Relaxed structures: MgBr2 on PdS2

In the stack, the two sheets are strained by up to about 3% to share a cell.

The stack (Br24Mg12Pd10S20), relaxed in r2SCAN+rVV10:
66
Lattice="7.6873 0 0 3.6343 19.5937 0 0 0 21.6738" pbc="T T F"
S 4.909 1.982 7.004
S 1.87 2.804 6.984
S 8.719 5.91 7.026
S 5.669 6.712 7.019
S 4.832 9.81 7.019
S 9.47 10.626 6.999
S 8.627 13.739 7.008
S 5.591 14.548 7.012
S 4.749 17.654 7.018
S 9.385 18.46 7.018
Pd 7.65 3.924 7.643
Pd 3.72 11.747 7.637
Pd 3.634 19.591 7.639
Pd 3.846 0 7.651
Pd 3.801 3.918 7.654
Pd 3.761 7.837 7.667
Pd 7.604 7.839 7.666
Pd 7.565 11.756 7.651
Pd 3.681 15.672 7.651
Pd 7.522 15.673 7.666
S 1.93 1.133 8.242
S 6.58 1.941 8.245
S 2.612 13.683 8.247
S 5.739 5.046 8.289
S 2.687 5.852 8.292
S 1.852 8.977 8.291
S 6.489 9.777 8.285
S 5.651 12.875 8.277
S 9.46 16.796 8.293
S 6.403 17.614 8.288
Br 7.949 4.52 11.638
Br 5.991 7.78 11.642
Br 4.042 11.056 11.627
Br 7.891 11.058 11.634
Br 3.968 17.584 11.641
Br 6.064 1.244 11.673
Br 2.232 1.253 11.687
Br 4.102 4.518 11.655
Br 2.151 7.776 11.666
Br 5.922 14.337 11.658
Br 9.758 14.336 11.679
Br 7.815 17.584 11.665
Mg 0.32 0.166 13.162
Mg 4.166 0.168 13.165
Mg 2.186 3.436 13.167
Mg 6.03 3.434 13.166
Mg 4.083 6.702 13.191
Mg 7.919 6.702 13.174
Mg 2.139 9.967 13.157
Mg 5.982 9.966 13.156
Mg 4.003 13.234 13.163
Mg 7.845 13.235 13.163
Mg 5.896 16.504 13.191
Mg 9.743 16.504 13.194
Br 4.128 2.352 14.683
Br 7.968 2.353 14.678
Br 2.168 5.612 14.683
Br 6.016 5.614 14.68
Br 4.065 8.886 14.674
Br 7.905 8.885 14.673
Br 5.942 12.142 14.669
Br 9.788 12.141 14.673
Br 3.989 15.409 14.687
Br 7.828 15.408 14.689
Br 5.878 18.676 14.685
Br 9.727 18.678 14.687
